Relaxed structures: Sr3Ga8

One point defect at a time was put into Sr3Ga8: Ga vacancy (site 2 of 4); Sr vacancy (14-fold site). The perfect cell has 44 atoms. Its lattice was held, and the atoms relaxed.

Sr3Ga8 (P-1), relaxed in r2SCAN:
{"group": "P-1", "cell": {"a": 4.351, "b": 4.62, "c": 13.194, "alpha": 100.08, "beta": 99.49, "gamma": 90.0}, "sites": [["Ga", "2i", 0.0953, 0.5963, 0.191], ["Ga", "2i", 0.1933, 0.6943, 0.3874], ["Ga", "2i", 0.2497, 0.2498, 0.4981], ["Ga", "2i", 0.4511, 0.4506, 0.9023], ["Sr", "1a", 0, 0, 0], ["Sr", "2i", 0.352, 0.8517, 0.7042]]}

Sr3Ga8 (P-1), relaxed in PBEsol:
{"group": "P-1", "cell": {"a": 4.341, "b": 4.531, "c": 13.129, "alpha": 99.94, "beta": 99.52, "gamma": 90.0}, "sites": [["Ga", "2i", 0.0952, 0.5958, 0.1909], ["Ga", "2i", 0.193, 0.6935, 0.3868], ["Ga", "2i", 0.2497, 0.2494, 0.498], ["Ga", "2i", 0.4511, 0.4509, 0.9023], ["Sr", "1a", 0, 0, 0], ["Sr", "2i", 0.3518, 0.8518, 0.7037]]}

A neutral Ga vacancy (site 2 of 4) in Sr3Ga8 (P-1), 44-atom cell, relaxed in r2SCAN:
43
Lattice="0 9.2394 0 -8.7028 -4.6197 0 2.1757 2.3099 12.8064" pbc="T T T"
Ga -6.503 -2.309 1.249
Ga -2.177 6.928 1.248
Ga -6.553 2.309 1.25
Ga -2.178 2.317 1.354
Ga 0.014 2.315 2.447
Ga -4.351 6.93 2.444
Ga -0.002 6.926 2.434
Ga -4.365 2.316 2.457
Sr -6.527 0 3.797
Sr -2.171 -0.027 3.792
Sr -6.535 4.619 3.781
Sr -2.175 4.646 3.807
Ga -4.339 2.307 4.986
Ga -0.01 2.31 4.969
Ga -4.352 6.928 4.974
Ga 0 6.93 4.955
Ga -6.537 -2.322 6.417
Ga -4.326 -0.008 6.379
Ga -6.544 2.321 6.415
Ga -2.16 2.301 6.419
Ga -4.368 4.628 6.379
Ga -0.005 4.628 6.377
Ga -2.161 6.939 6.422
Ga -0.004 9.229 6.38
Ga -6.518 0.003 7.823
Ga -2.16 0.002 7.839
Ga -6.54 4.617 7.833
Ga -2.184 4.623 7.832
Sr -4.349 2.308 9.004
Sr 0 2.359 9.041
Sr -4.348 6.931 9.005
Sr -0.002 6.881 9.043
Ga -6.494 -0.009 10.34
Ga -6.543 4.616 10.349
Ga -2.21 4.612 10.346
Ga -2.16 0.011 10.351
Ga -4.342 -0.004 11.555
Ga -4.359 4.623 11.557
Ga -0.002 9.235 11.573
Sr -2.161 2.351 12.802
Sr 2.157 2.352 12.793
Sr -2.163 6.89 12.798
Sr 2.161 6.887 12.791

A neutral Ga vacancy (site 2 of 4) in Sr3Ga8 (P-1), 44-atom cell, relaxed in PBEsol:
43
Lattice="0 9.0622 0 -8.6829 -4.5311 0 2.1707 2.2655 12.7491" pbc="T T T"
Ga -6.494 -2.264 1.242
Ga -6.532 2.265 1.243
Ga -2.172 6.795 1.243
Ga -2.173 2.277 1.283
Ga -4.345 2.271 2.439
Ga 0.003 2.271 2.43
Ga -4.343 6.798 2.431
Ga 0 6.794 2.423
Sr -6.513 0 3.783
Sr -2.166 -0.017 3.777
Sr -6.52 4.531 3.771
Sr -2.17 4.549 3.789
Ga -4.332 2.263 4.949
Ga -0.007 2.267 4.934
Ga -4.341 6.797 4.944
Ga -0.002 6.795 4.929
Ga -4.323 -0.003 6.35
Ga -0.003 9.058 6.347
Ga -6.521 -2.269 6.392
Ga -6.524 2.267 6.391
Ga -2.158 2.265 6.392
Ga -4.349 4.535 6.35
Ga -0.005 4.534 6.352
Ga -2.16 6.797 6.396
Ga -6.502 0.002 7.812
Ga -2.159 0.002 7.809
Ga -6.522 4.529 7.804
Ga -2.179 4.531 7.822
Sr -4.34 2.264 8.967
Sr 0.001 2.304 8.99
Sr -4.337 6.798 8.965
Sr -0.002 6.758 8.991
Ga -6.533 -0.011 10.324
Ga -2.163 0.014 10.309
Ga -6.521 4.53 10.307
Ga -2.149 4.519 10.332
Ga -4.345 -0.008 11.499
Ga -4.338 4.534 11.501
Ga -0.002 9.057 11.514
Sr -2.156 2.3 12.746
Sr 2.152 2.301 12.738
Sr -2.158 6.763 12.739
Sr 2.158 6.761 12.732

A neutral Sr vacancy (14-fold site) in Sr3Ga8 (P-1), 44-atom cell, relaxed in r2SCAN:
43
Lattice="0 9.2394 0 -8.7028 -4.6197 0 2.1757 2.3099 12.8064" pbc="T T T"
Sr -8.693 0.001 0.04
Sr -4.361 0 0.037
Ga -6.525 -2.325 1.278
Ga -6.525 2.325 1.272
Ga -2.175 2.31 1.269
Ga -2.176 6.931 1.264
Ga 0.006 2.258 2.46
Ga -4.356 2.356 2.456
Ga -4.356 6.88 2.459
Ga 0.006 6.977 2.455
Sr -2.195 -0.002 3.811
Sr -6.527 4.619 3.831
Sr -2.158 4.618 3.812
Ga -4.386 2.28 4.952
Ga 0.028 2.328 4.958
Ga -4.381 6.949 4.955
Ga 0.034 6.899 4.953
Ga -4.413 -0.003 6.324
Ga 0.061 4.616 6.323
Ga -6.525 -2.262 6.404
Ga -6.526 2.271 6.404
Ga -2.18 2.313 6.413
Ga -4.337 4.615 6.381
Ga -2.176 6.932 6.415
Ga -0.015 9.234 6.38
Ga -2.21 0.005 7.833
Ga -6.526 4.623 7.831
Ga -2.142 4.622 7.833
Ga -6.527 0.006 7.863
Sr -4.353 2.315 9.009
Sr 0.002 2.307 8.998
Sr -4.353 6.927 9.009
Sr 0.001 6.936 9
Ga -6.527 0.022 10.367
Ga -2.18 0.021 10.354
Ga -6.527 4.603 10.351
Ga -2.172 4.604 10.354
Ga -4.352 -0.009 11.567
Ga -4.352 4.631 11.559
Ga -0.001 4.62 11.558
Ga 0 9.24 11.55
Sr 2.163 2.309 12.793
Sr -2.163 6.93 12.791

A neutral Sr vacancy (14-fold site) in Sr3Ga8 (P-1), 44-atom cell, relaxed in PBEsol:
43
Lattice="0 9.0622 0 -8.6829 -4.5311 0 2.1707 2.2655 12.7491" pbc="T T T"
Sr -4.344 0 0.031
Sr 0.003 4.532 0.035
Ga -6.511 -2.283 1.273
Ga -6.51 2.284 1.268
Ga -2.17 2.266 1.26
Ga -2.171 6.798 1.256
Ga 0.001 2.195 2.446
Ga -4.342 2.331 2.444
Ga -4.342 6.728 2.445
Ga 0.001 6.862 2.442
Sr -2.187 -0.001 3.799
Sr -6.512 4.531 3.816
Sr -2.155 4.53 3.799
Ga -4.378 2.236 4.923
Ga 0.031 2.285 4.929
Ga -4.374 6.818 4.927
Ga 0.036 6.767 4.925
Ga -4.394 -0.003 6.305
Ga 0.053 4.529 6.303
Ga -6.511 -2.234 6.384
Ga -6.512 2.24 6.383
Ga -2.174 2.268 6.381
Ga -4.328 4.527 6.352
Ga -2.171 6.799 6.383
Ga -0.012 9.058 6.351
Ga -6.512 0.004 7.834
Ga -2.203 0.003 7.807
Ga -6.511 4.533 7.808
Ga -2.139 4.532 7.807
Sr -4.343 2.27 8.963
Sr 0.003 2.263 8.956
Sr -4.343 6.794 8.971
Sr 0 6.802 8.957
Ga -6.512 0.025 10.32
Ga -2.174 0.023 10.308
Ga -6.512 4.512 10.307
Ga -2.168 4.513 10.308
Ga -4.341 -0.003 11.513
Ga -4.342 4.535 11.507
Ga -0.001 4.531 11.504
Ga 0 9.063 11.499
Sr 2.157 2.265 12.73
Sr -2.156 6.797 12.727
